Relaxed surfaces of SrBaAlLiMg2N4 (P21/m)

Miller indices refer to the conventional cell with roughly a = 6.3 Å, b = 7.3 Å, c = 6.2 Å, beta = 90.4°. A slab's termination, or an adsorbate's site, needn't be the most stable one. Unless it was free, the lattice is the bulk crystal's, which may come from another functional.

A (100) slab (4 Al, 4 Ba, 4 Li, 8 Mg, 16 N and 4 Sr atoms), relaxed in r2SCAN with the first 12 atoms held:
40
Lattice="6.1728 0 0 0 7.2835 0 0 0 28.5143" pbc="T T F"
N 1.112 1.821 12.291
N 4.12 3.855 12.419
N 4.12 7.07 12.419
N 0.751 5.463 12.46
Ba 3.152 1.821 13.995
Sr 6.138 0 14.257
Sr 6.138 3.642 14.257
Ba 2.951 5.463 14.519
N 1.983 0.213 16.095
N 5.351 1.821 16.054
N 1.983 3.428 16.095
N 4.99 5.463 16.224
Ba 2.866 5.591 8.375
Sr 0.05 3.616 8.454
Li 0.179 6.897 9.538
N 2.067 3.375 9.718
N 2.064 0.163 9.805
N 5.486 1.796 9.827
N 4.915 5.432 9.8
Mg 4.092 0.309 10.333
Al 1.217 1.764 10.344
Mg 4.063 3.342 10.391
Mg 1.849 3.904 11.739
Al 5.078 5.456 11.814
Mg 1.96 6.985 11.813
Li 5.414 1.811 11.881
Li 0.688 5.453 16.633
Al 1.025 1.815 16.701
Mg 4.143 3.343 16.701
Mg 4.254 0.262 16.776
Mg 2.04 6.984 18.123
Mg 2.01 3.951 18.182
Al 4.886 5.406 18.17
N 1.188 1.791 18.714
N 4.039 3.804 18.709
N 0.617 5.438 18.687
N 4.036 7.017 18.796
Li 5.924 3.256 18.977
Ba 3.237 1.95 20.139
Sr 6.052 7.258 20.06

A (100) slab (4 Al, 4 Ba, 4 Li, 8 Mg, 16 N and 4 Sr atoms), relaxed in r2SCAN with the first 16 atoms held:
40
Lattice="6.1728 0 0 0 7.2835 0 0 0 28.2524" pbc="T T F"
Mg 1.958 3.816 11.806
Mg 1.958 7.109 11.806
Li 5.359 1.821 11.867
Al 5.046 5.463 11.856
N 1.112 1.821 12.291
N 4.12 3.855 12.419
N 4.12 7.07 12.419
N 0.751 5.463 12.46
Ba 3.152 1.821 13.995
Sr 6.138 0 14.257
Sr 6.138 3.642 14.257
Ba 2.951 5.463 14.519
N 1.983 0.213 16.095
N 5.351 1.821 16.054
N 1.983 3.428 16.095
N 4.99 5.463 16.224
Sr 0.058 0.063 8.171
Sr 0.058 3.578 8.17
Ba 3.014 5.463 8.165
N 1.994 0.145 9.732
N 5.441 1.821 9.722
N 1.994 3.497 9.732
N 5.032 5.463 9.759
Mg 4.109 0.239 10.343
Al 1.16 1.821 10.348
Mg 4.11 3.403 10.342
Li 0.802 5.462 10.345
Li 0.734 5.259 16.65
Al 1.046 1.834 16.723
Mg 4.121 0.226 16.811
Mg 4.197 3.379 16.759
Mg 2.102 3.888 18.34
Mg 1.712 7.031 18.316
Al 4.903 5.428 18.37
N 1.318 1.874 18.621
N 0.586 5.271 18.6
N 3.794 6.873 18.718
N 4.122 3.751 18.756
Li 6.024 3.276 19.024
Ba 3.569 1.616 20.121

A (12-1) slab (8 Al, 8 Ba, 8 Li, 16 Mg, 32 N and 8 Sr atoms), relaxed in r2SCAN with the first 38 atoms held:
80
Lattice="8.8366 0 0 0.2615 11.4862 0 0 0 26.1718" pbc="T T F"
Al 2.063 8.524 10.83
Li 6.577 2.613 10.967
Mg 4.17 5.738 10.986
N 3.803 7.804 11.42
N 1.826 10.362 11.402
Ba 6.812 7.687 11.517
N 2.724 4.348 11.624
N 8.219 1.769 11.659
Sr 8.837 4.619 11.678
N 6.113 4.889 11.732
N 0.618 7.468 11.696
Sr 4.549 10.362 11.678
Ba 2.025 1.55 11.839
N 5.034 1.433 11.936
N 7.273 10.362 11.954
Mg 4.666 3.499 12.37
Li 2.26 6.624 12.388
Al 6.774 0.713 12.526
Mg 0.379 9.464 12.64
Mg 4.17 7.826 13.532
Al 6.351 5.091 13.646
Mg 8.458 2.304 13.802
Li 2.289 10.666 13.783
N 8.09 4.371 14.236
N 6.113 6.928 14.218
Ba 2.262 4.253 14.333
N 7.011 0.914 14.44
Sr 4.288 1.185 14.494
N 1.564 1.455 14.548
N 4.905 4.034 14.512
Sr 8.837 6.928 14.494
N 3.931 9.822 14.475
Ba 6.574 9.603 14.655
N 2.724 6.928 14.77
N 0.746 9.485 14.752
Mg 0.117 0.066 15.186
Li 6.548 3.19 15.204
Al 2.486 8.765 15.342
Mg 4.291 3.272 8.202
Li 2.181 6.027 8.165
Mg 8.708 9.138 8.383
Ba 2.568 11.058 8.404
Al 6.359 0.406 8.491
Ba 6.757 5.242 8.54
N 6.072 2.244 8.632
N 8.322 11.178 8.674
Sr 8.817 2.367 8.782
Sr 4.425 7.994 8.782
N 3.883 5.204 8.862
N 1.811 8.338 8.903
N 7.292 7.761 8.964
N 5.147 10.904 9.111
N 2.708 2.302 9.169
N 0.686 4.845 9.21
Mg 0.389 6.905 9.635
Al 2.417 4.161 9.746
Li 6.78 9.884 9.754
Mg 4.535 1.397 9.934
Mg 8.757 11.269 10.751
Mg 4.629 6.021 15.421
Mg 8.589 4.407 16.238
Al 1.871 1.643 16.426
Li 6.606 7.405 16.417
Mg 4.16 10.385 16.537
N 3.601 0.958 16.961
N 1.58 3.501 17.003
N 8.239 6.385 17.061
N 6.093 9.529 17.208
N 0.404 0.6 17.31
N 2.738 8.952 17.269
Sr 4.307 3.436 17.39
Sr 8.961 9.295 17.39
N 7.053 3.559 17.54
N 5.064 6.111 17.498
Ba 6.367 0.562 17.632
Al 6.766 5.397 17.681
Ba 1.981 6.232 17.768
Mg 4.678 8.152 17.789
Mg 8.834 2.531 17.97
Li 2.368 11.262 18.007

A (101) slab (6 Al, 6 Ba, 6 Li, 12 Mg, 24 N and 6 Sr atoms), relaxed in r2SCAN:
60
Lattice="7.2835 0 0 0 8.8854 0 0 0 29.0492" pbc="T T F"
Sr 3.542 8.275 8.092
Mg 7.248 5.996 8.453
Mg 3.819 5.486 8.56
N 1.985 6.479 8.621
N 5.38 6.828 8.708
Ba 5.542 2.387 9.654
N 0.12 4.328 9.829
N 3.43 4.064 9.899
Ba 1.769 1.92 10.043
Al 1.808 5.203 10.092
Li 1.471 7.739 10.106
Li 5.667 5.437 10.296
Al 5.523 7.931 10.371
N 3.885 0.119 10.479
N 7.092 0.07 10.668
N 1.797 6.166 11.748
N 5.448 6.608 11.819
Mg 3.439 7.472 11.97
Mg 0.14 7.456 12.133
Sr 3.683 4.268 12.397
Mg 3.831 1.192 12.513
Mg 7.105 1.164 12.528
Sr 0.029 4.218 12.454
N 1.816 2.13 12.798
N 5.478 2.457 13.025
N 3.414 8.564 13.922
N 0.198 8.571 13.992
Al 1.818 0.712 14.203
Ba 5.42 6.723 14.42
Li 5.522 0.913 14.461
Li 1.88 3.14 14.588
Ba 1.778 6.215 14.629
Al 5.46 3.341 14.846
N 3.84 4.367 15.057
N 7.056 4.374 15.127
N 1.836 1.596 16.024
N 5.458 1.922 16.252
Mg 0.19 2.861 16.537
Mg 3.463 2.889 16.521
Sr 3.671 8.72 16.596
Sr 0.042 8.67 16.652
Mg 3.782 5.482 16.916
Mg 7.08 5.466 17.079
N 1.806 6.33 17.231
N 5.438 6.772 17.301
N 3.45 3.982 18.381
N 0.243 3.934 18.57
Al 1.881 5.007 18.678
Li 2.025 7.501 18.754
Li 5.113 5.199 18.943
Ba 5.411 2.133 19.007
Al 5.449 7.735 18.957
N 3.762 8.61 19.22
N 7.072 8.874 19.15
Ba 1.9 1.665 19.395
N 1.738 6.11 20.341
N 5.627 6.459 20.428
Mg 0.177 7.452 20.489
Mg 3.607 6.942 20.596
Sr 7.184 4.663 20.957

A (001) slab (4 Al, 4 Ba, 4 Li, 8 Mg, 16 N and 4 Sr atoms), relaxed in r2SCAN:
40
Lattice="6.3573 0 0 0 7.2835 0 0 0 28.3434" pbc="T T F"
Ba 5.623 1.821 7.751
N 4.468 0.276 9.279
N 4.468 3.366 9.279
Mg 2.485 3.742 9.374
Mg 2.485 7.183 9.374
N 1.855 1.821 9.992
Li 4.145 5.463 10.113
Al 3.905 1.821 10.231
N 1.823 5.463 10.267
Sr 6.301 3.696 11
Sr 6.301 7.229 11
Li 2.228 1.821 12.044
N 4.523 1.821 12.011
Al 2.416 5.463 12.149
N 4.382 5.463 12.201
Mg 3.882 0.144 13.094
Mg 3.882 3.498 13.094
N 1.811 3.847 13.069
N 1.811 7.078 13.069
Ba 0.125 1.821 14.092
Ba 6.131 5.463 14.252
Mg 2.373 3.785 15.25
Mg 2.373 7.14 15.25
N 4.444 0.206 15.275
N 4.444 3.436 15.275
N 1.874 1.821 16.143
Al 3.839 1.821 16.195
N 1.732 5.463 16.333
Li 4.028 5.463 16.3
Sr 6.312 0.055 17.343
Sr 6.312 3.587 17.343
N 4.432 1.821 18.077
Al 2.35 5.463 18.112
Li 2.11 1.821 18.231
N 4.401 5.463 18.351
Mg 3.77 0.101 18.969
Mg 3.77 3.541 18.969
N 1.788 3.918 19.065
N 1.788 7.008 19.065
Ba 0.633 5.463 20.593
